Relaxed crystal structures

CoTiMoS6 (R-3m), relaxed in r2SCAN+rVV10:
{"group": "R-3m", "cell": {"a": 3.314, "c": 99.846}, "sites": [["Co", "6c", 0, 0, 0.1875], ["Ti", "6c", 0, 0, 0.0291], ["Mo", "6c", 0, 0, 0.0883], ["S", "6c", 0, 0, 0.1335], ["S", "6c", 0, 0, 0.2897], ["S", "6c", 0, 0, 0.348], ["S", "6c", 0, 0, 0.4065], ["S", "6c", 0, 0, 0.4368], ["S", "6c", 0, 0, 0.4894]]}

CoTiMoS6 (P2/m), relaxed in r2SCAN+rVV10:
{"group": "P2/m", "cell": {"a": 5.6, "b": 9.969, "c": 5.888, "beta": 91.18}, "sites": [["Co", "1a", 0, 0, 0], ["Co", "1e", 0.5, 0.5, 0], ["Mo", "2i", 0, 0.3563, 0], ["Ti", "2j", 0.5, 0.1629, 0], ["S", "2m", 0.3281, 0, 0.2418], ["S", "4o", 0.345, 0.3421, 0.2391], ["S", "2n", 0.8122, 0.5, 0.263], ["S", "4o", 0.8556, 0.1653, 0.2289]]}

CoTiMoS6 (Pm), relaxed in r2SCAN+rVV10:
{"group": "Pm", "cell": {"a": 5.602, "b": 3.315, "c": 66.357, "beta": 90.85}, "sites": [["Ti", "1a", 0, 0, 0], ["Ti", "1b", 0.5065, 0.5, 0.0013], ["S", "1a", 0.3385, 0, 0.9793], ["S", "1b", 0.8328, 0.5, 0.9784], ["S", "1a", 0.6751, 0, 0.0236], ["S", "1b", 0.1667, 0.5, 0.0234], ["Co", "1a", -0.0071, 0, 0.0462], ["S", "1a", 0.3554, 0, 0.06], ["S", "1b", 0.8509, 0.5, 0.0657], ["Co", "1b", 0.4568, 0.5, 0.0806], ["S", "1b", 0.0863, 0.5, 0.0921], ["S", "1a", 0.5863, 0, 0.1008], ["Co", "1a", -0.0222, 0, 0.1132], ["S", "1a", 0.3607, 0, 0.1265], ["S", "1b", 0.8641, 0.5, 0.1349], ["Co", "1b", 0.4795, 0.5, 0.1476], ["S", "1b", 0.0946, 0.5, 0.1604], ["S", "1a", 0.5968, 0, 0.1689], ["Co", "1a", -0.0152, 0, 0.1818], ["S", "1a", 0.3723, 0, 0.1945], ["S", "1b", 0.8735, 0.5, 0.203], ["Co", "1b", 0.4914, 0.5, 0.2159], ["S", "1b", 0.104, 0.5, 0.2287], ["S", "1a", 0.61, 0, 0.2371], ["Co", "1a", -0.0103, 0, 0.25], ["S", "1a", 0.3784, 0, 0.2624], ["S", "1b", 0.8886, 0.5, 0.2717], ["Co", "1b", 0.4878, 0.5, 0.2829], ["S", "1b", 0.1217, 0.5, 0.296], ["S", "1a", 0.579, 0, 0.3039], ["Mo", "1a", 0.5545, 0, 0.3695], ["Mo", "1b", 0.0547, 0.5, 0.3695], ["S", "1a", 0.2161, 0, 0.3465], ["S", "1b", 0.716, 0.5, 0.3466], ["S", "1a", 0.224, 0, 0.3924], ["S", "1b", 0.7241, 0.5, 0.3924], ["Ti", "1a", -0.0909, 0, 0.4597], ["Ti", "1b", 0.4091, 0.5, 0.4597], ["S", "1a", 0.57, 0, 0.4377], ["S", "1b", 0.07, 0.5, 0.4377], ["S", "1a", 0.2482, 0, 0.4817], ["S", "1b", 0.7482, 0.5, 0.4817], ["Mo", "1a", 0.2636, 0, 0.5499], ["Mo", "1b", 0.7636, 0.5, 0.5499], ["S", "1a", 0.5941, 0, 0.527], ["S", "1b", 0.0941, 0.5, 0.527], ["S", "1a", 0.6022, 0, 0.5729], ["S", "1b", 0.1022, 0.5, 0.5729], ["Ti", "1a", -0.0593, 0, 0.6401], ["Ti", "1b", 0.4407, 0.5, 0.6401], ["S", "1a", 0.272, 0, 0.6181], ["S", "1b", 0.772, 0.5, 0.6181], ["S", "1a", 0.6093, 0, 0.6622], ["S", "1b", 0.1093, 0.5, 0.6622], ["Mo", "1a", 0.6179, 0, 0.7304], ["Mo", "1b", 0.1179, 0.5, 0.7304], ["S", "1a", 0.2793, 0, 0.7074], ["S", "1b", 0.7793, 0.5, 0.7074], ["S", "1a", 0.2874, 0, 0.7533], ["S", "1b", 0.7874, 0.5, 0.7533], ["Ti", "1a", -0.0275, 0, 0.8206], ["Ti", "1b", 0.4725, 0.5, 0.8206], ["S", "1a", 0.6333, 0, 0.7986], ["S", "1b", 0.1333, 0.5, 0.7986], ["S", "1a", 0.3116, 0, 0.8426], ["S", "1b", 0.8116, 0.5, 0.8426], ["Mo", "1a", 0.3272, 0, 0.9109], ["Mo", "1b", 0.8272, 0.5, 0.9109], ["S", "1a", 0.6577, 0, 0.8879], ["S", "1b", 0.1577, 0.5, 0.8879], ["S", "1a", 0.6657, 0, 0.9338], ["S", "1b", 0.1659, 0.5, 0.9338]]}

CoTiMoS6 (R3m), relaxed in r2SCAN+rVV10:
{"group": "R3m", "cell": {"a": 3.312, "c": 99.876}, "sites": [["Co", "3a", 0, 0, 0], ["Co", "3a", 0, 0, 0.0422], ["Ti", "3a", 0, 0, 0.0982], ["Ti", "3a", 0, 0, 0.1565], ["Mo", "3a", 0, 0, 0.2157], ["Mo", "3a", 0, 0, 0.9427], ["S", "3a", 0, 0, 0.3211], ["S", "3a", 0, 0, 0.3877], ["S", "3a", 0, 0, 0.446], ["S", "3a", 0, 0, 0.5043], ["S", "3a", 0, 0, 0.5942], ["S", "3a", 0, 0, 0.6245], ["S", "3a", 0, 0, 0.677], ["S", "3a", 0, 0, 0.6985], ["S", "3a", 0, 0, 0.7504], ["S", "3a", 0, 0, 0.8087], ["S", "3a", 0, 0, 0.8672], ["S", "3a", 0, 0, 0.8975]]}
